Relaxed point defects in MgGa2SiN4 (I-42m)

Each is one defect in a periodic cell, named by the atoms that it adds and removes. Nearby atoms may have rearranged, and its site needn't be the most stable one. Unless it was free, the lattice is the bulk crystal's, which may come from another functional.

Na in place of one Si atom (Ga20Mg10N40NaSi9, atomic moments summing to 2.1 μB), relaxed in HSE06:
80
Lattice="-4.538 0 8.5054 -9.076 4.538 0 -6.807 -6.807 -4.2527" pbc="T T T"
N -8.096 -5.529 -3.22
N -10.095 -3.53 -3.238
Ga -6.827 -4.472 -2.203
Ga -13.549 -2.291 -2.219
Ga -11.349 -4.544 -2.143
Ga -9.091 -2.27 -2.144
Ga -11.344 -0.005 -2.148
N -14.649 -1.043 -1.314
N -12.332 1.275 -1.064
N -10.348 -5.812 -1.041
N -12.345 -3.273 -1.048
N -7.819 -3.269 -1.041
N -10.359 -1.282 -1.044
N -5.816 -1.288 -1.033
N -7.808 1.246 -1.03
Mg -9.119 -4.505 -0.024
Si -11.362 -2.266 -0.004
Si -6.813 -2.283 -0.002
Na -15.888 -2.245 -0.023
Mg -13.576 0.041 0.01
Mg -9.074 -0.039 -0.034
Mg -4.561 -0.028 -0.011
Si -6.808 2.235 0
Si -11.343 2.26 -0.022
Mg -9.095 4.533 0.055
N -10.365 -3.257 1.033
N -5.805 -3.275 1.031
N -12.353 -1.259 1.03
N -7.812 -1.278 1.021
N -3.312 -1.296 0.977
N -10.346 1.216 0.962
N -5.803 1.241 1.025
N -7.8 3.245 1.01
N -14.673 -3.48 1.268
N -17.111 -1.05 1.298
Ga -11.348 -4.534 2.141
Ga -9.086 -2.26 2.127
Ga -4.534 -2.273 2.128
Ga -11.339 0.01 2.116
Ga -6.801 -0.024 2.123
Ga -2.33 0.003 2.058
Ga -9.058 2.197 2.053
Ga -18.213 -2.289 2.211
Ga -13.565 -2.25 2.18
Ga -15.867 0.061 2.196
N -10.295 3.303 2.963
N -17.162 -3.567 3.239
N -14.594 -0.98 3.235
N -10.071 -0.976 3.22
N -5.525 -1.004 3.232
N -12.613 0.993 3.221
N -8.064 0.99 3.211
N -10.123 -5.528 3.285
N -12.581 -3.537 3.273
N -8.078 -3.476 3.261
Si -9.076 -4.515 4.248
Mg -15.867 -2.276 4.189
Mg -11.33 -2.235 4.243
Mg -6.773 2.237 4.224
Si -13.621 -4.533 4.258
Mg -6.797 -2.241 4.282
Si -13.606 0.011 4.265
Si -9.069 0.012 4.256
Si -4.524 -0.003 4.262
Mg -11.372 2.234 4.289
N -10.065 -3.479 5.243
N -17.102 -0.993 5.208
N -12.612 -1.004 5.28
N -8.065 -0.978 5.289
N -14.608 1.012 5.285
N -10.08 0.993 5.295
N -5.521 0.995 5.288
N -12.608 3.529 5.297
Ga -9.068 -2.258 6.369
Ga -11.347 -0.018 6.38
Ga -6.794 0.01 6.391
Ga -9.085 2.213 6.435
Ga -13.613 2.266 6.393
N -5.795 -1.265 7.486
N -7.801 1.227 7.528

Na in place of one Si atom (Ga20Mg10N40NaSi9, charge -1, atomic moments summing to 1.4 μB), loosely relaxed in HSE06:
80
Lattice="-4.538 0 8.5054 -9.076 4.538 0 -6.807 -6.807 -4.2527" pbc="T T T"
N -8.104 -5.54 -3.211
N -10.093 -3.538 -3.237
Ga -6.842 -4.476 -2.226
Ga -13.545 -2.317 -2.229
Ga -9.091 -2.272 -2.152
Ga -11.336 -0.014 -2.153
Ga -11.353 -4.559 -2.146
N -14.618 -1.014 -1.351
N -12.34 -3.281 -1.05
N -12.333 1.259 -1.077
N -10.355 -5.822 -1.049
N -7.822 -3.28 -1.042
N -10.352 -1.289 -1.045
N -5.822 -1.293 -1.04
N -7.809 1.239 -1.034
Mg -9.147 -4.504 -0.044
Si -11.364 -2.269 -0.004
Si -6.813 -2.289 -0.006
Na -15.897 -2.148 0.001
Mg -13.56 0.034 0.025
Mg -9.074 -0.035 -0.029
Mg -4.561 -0.024 -0.024
Si -11.348 2.248 -0.029
Si -6.808 2.23 -0.004
Mg -9.109 4.517 0.079
N -3.332 -1.306 0.942
N -10.349 1.204 0.944
N -10.369 -3.263 1.037
N -5.807 -3.284 1.029
N -12.345 -1.267 1.034
N -7.811 -1.287 1.02
N -5.807 1.232 1.02
N -7.8 3.232 1.008
N -14.703 -3.418 1.217
N -17.163 -0.995 1.351
Ga -9.088 -2.262 2.127
Ga -4.52 -2.267 2.121
Ga -2.304 -0.06 2.079
Ga -11.336 0.012 2.112
Ga -6.81 -0.015 2.129
Ga -9.117 2.245 2.099
Ga -11.36 -4.54 2.155
Ga -18.229 -2.313 2.228
Ga -13.584 -2.312 2.158
Ga -15.846 0.072 2.225
N -10.251 3.373 3.018
N -17.162 -3.575 3.236
N -14.588 -0.984 3.239
N -10.071 -0.984 3.22
N -5.531 -1.01 3.23
N -12.607 0.998 3.223
N -8.071 0.989 3.206
N -10.125 -5.539 3.299
N -12.559 -3.543 3.309
N -8.079 -3.476 3.269
Mg -15.858 -2.292 4.174
Mg -11.331 -2.232 4.245
Mg -11.323 2.274 4.249
Si -13.615 -4.55 4.259
Si -9.073 -4.525 4.254
Mg -6.794 -2.237 4.29
Si -13.598 0.01 4.256
Si -9.068 0.014 4.254
Si -4.529 -0.004 4.259
Mg -6.818 2.272 4.261
N -10.061 -3.484 5.245
N -17.096 -1.005 5.206
N -12.61 -1 5.283
N -8.065 -0.98 5.292
N -14.605 1.007 5.28
N -10.073 0.991 5.293
N -5.523 0.996 5.287
N -12.612 3.526 5.296
Ga -9.066 -2.26 6.372
Ga -11.337 -0.005 6.371
Ga -6.795 0.015 6.4
Ga -13.611 2.261 6.391
Ga -9.025 2.26 6.385
N -5.794 -1.273 7.481
N -7.801 1.218 7.536

Na in place of one Si atom (Ga20Mg10N40NaSi9, charge -2, atomic moments summing to 0.7 μB), relaxed in HSE06:
80
Lattice="-4.538 0 8.5054 -9.076 4.538 0 -6.807 -6.807 -4.2527" pbc="T T T"
N -8.11 -5.542 -3.203
N -10.101 -3.53 -3.241
Ga -6.853 -4.475 -2.209
Ga -13.542 -2.315 -2.234
Ga -11.341 -0.009 -2.153
Ga -11.344 -4.558 -2.145
Ga -9.098 -2.273 -2.15
N -14.607 -1.006 -1.36
N -12.339 -3.281 -1.053
N -12.341 1.262 -1.073
N -10.36 -5.822 -1.05
N -7.831 -3.263 -1.043
N -10.36 -1.288 -1.045
N -5.827 -1.282 -1.035
N -7.811 1.242 -1.034
Mg -9.107 -4.542 0.004
Si -11.367 -2.272 0.001
Si -6.818 -2.287 -0.003
Na -15.843 -2.212 -0.037
Mg -13.58 0.037 0.036
Mg -9.075 -0.038 -0.037
Mg -4.561 -0.022 -0.016
Si -11.353 2.248 -0.026
Si -6.803 2.241 -0.017
Mg -9.1 4.522 0.075
N -3.339 -1.311 0.945
N -10.353 1.191 0.93
N -10.373 -3.259 1.039
N -5.819 -3.274 1.034
N -12.352 -1.265 1.035
N -7.82 -1.283 1.019
N -5.809 1.238 1.019
N -7.797 3.228 1.007
N -14.659 -3.466 1.218
N -17.095 -1.046 1.241
Ga -9.087 -2.273 2.138
Ga -4.535 -2.277 2.122
Ga -2.301 -0.067 2.095
Ga -11.342 0.014 2.112
Ga -6.809 -0.02 2.123
Ga -9.12 2.23 2.087
Ga -11.351 -4.54 2.166
Ga -13.595 -2.312 2.162
Ga -18.163 -2.223 2.163
Ga -15.933 0.022 2.172
N -10.253 3.34 2.997
N -17.162 -3.569 3.224
N -14.594 -0.978 3.232
N -10.077 -0.978 3.225
N -5.533 -1.009 3.231
N -12.608 1.001 3.227
N -8.067 0.982 3.201
N -10.14 -5.533 3.324
N -12.559 -3.539 3.319
N -8.085 -3.451 3.304
Mg -15.869 -2.279 4.155
Si -13.611 0.01 4.249
Mg -6.795 2.251 4.249
Si -13.617 -4.545 4.266
Si -9.086 -4.51 4.255
Mg -11.335 -2.231 4.253
Mg -6.795 -2.24 4.292
Si -9.07 0.02 4.254
Si -4.522 -0.007 4.262
Mg -11.321 2.286 4.254
N -17.1 -0.996 5.207
N -10.07 -3.475 5.266
N -12.618 -0.996 5.284
N -8.066 -0.97 5.295
N -14.602 1.012 5.288
N -10.074 0.994 5.296
N -5.517 0.989 5.292
N -12.609 3.532 5.299
Ga -9.069 -2.252 6.375
Ga -11.341 -0.001 6.368
Ga -6.797 0.024 6.404
Ga -13.602 2.277 6.389
Ga -9.025 2.268 6.387
N -5.798 -1.271 7.486
N -7.801 1.216 7.549

Na in place of one Si atom (Ga20Mg10N40NaSi9, charge -3), relaxed in HSE06:
80
Lattice="-4.538 0 8.5054 -9.076 4.538 0 -6.807 -6.807 -4.2527" pbc="T T T"
Mg -15.899 -2.27 -4.151
N -8.102 -5.532 -3.19
N -10.099 -3.529 -3.246
Ga -6.76 -4.525 -2.163
Ga -13.593 -2.225 -2.187
Ga -11.359 -0.018 -2.165
Ga -11.349 -4.542 -2.143
Ga -9.086 -2.283 -2.15
N -14.653 -1.056 -1.267
N -10.361 -5.819 -1.052
N -12.337 -3.269 -1.06
N -10.356 -1.286 -1.053
N -12.33 1.272 -1.078
N -7.818 -3.26 -1.049
N -5.821 -1.282 -1.035
N -7.806 1.243 -1.03
Mg -13.604 -4.537 -0.014
Mg -9.087 -4.544 -0.007
Na -15.887 -2.265 -0.008
Si -11.367 -2.268 -0.006
Si -6.815 -2.29 -0.005
Mg -13.612 0.003 -0.015
Mg -9.076 -0.039 -0.043
Mg -4.56 -0.025 -0.009
Si -11.352 2.251 -0.027
Si -6.808 2.251 -0.001
N -3.339 -1.31 0.944
N -10.349 1.19 0.921
N -10.367 -3.256 1.029
N -5.813 -3.268 1.035
N -12.345 -1.262 1.035
N -7.816 -1.275 1.016
N -5.808 1.238 1.022
N -7.797 3.234 1.018
N -14.66 -3.494 1.24
N -17.115 -1.051 1.258
Ga -13.6 -2.312 2.145
Ga -9.085 -2.271 2.134
Ga -4.531 -2.28 2.116
Ga -2.288 -0.062 2.097
Ga -11.344 0.02 2.103
Ga -6.808 -0.017 2.125
Ga -9.121 2.243 2.087
Ga -11.345 -4.535 2.165
Ga -18.174 -2.219 2.182
Ga -15.932 0.016 2.156
N -10.296 3.299 2.999
N -17.167 -3.577 3.227
N -14.588 -0.98 3.223
N -10.074 -0.966 3.217
N -5.527 -1.005 3.231
N -12.615 0.995 3.227
N -8.067 0.985 3.203
N -10.146 -5.525 3.33
N -12.56 -3.537 3.311
N -8.073 -3.441 3.287
Mg -15.87 -2.28 4.148
Mg -11.336 -2.23 4.243
Si -13.616 0.007 4.248
Si -13.602 -4.547 4.274
Si -9.075 -4.497 4.252
Mg -6.792 -2.241 4.289
Si -9.067 0.02 4.256
Si -4.52 -0.001 4.264
Mg -11.34 2.269 4.268
N -10.067 -3.444 5.224
N -17.075 -0.993 5.163
N -12.617 -0.995 5.281
N -8.057 -0.965 5.297
N -14.6 1.015 5.29
N -10.074 0.988 5.302
N -5.518 0.997 5.287
N -12.614 3.533 5.304
Ga -9.072 -2.266 6.363
Ga -11.341 -0.007 6.373
Ga -6.792 0.032 6.408
Ga -13.604 2.279 6.396
Ga -9.025 2.254 6.405
N -5.792 -1.263 7.491
N -7.798 1.209 7.566
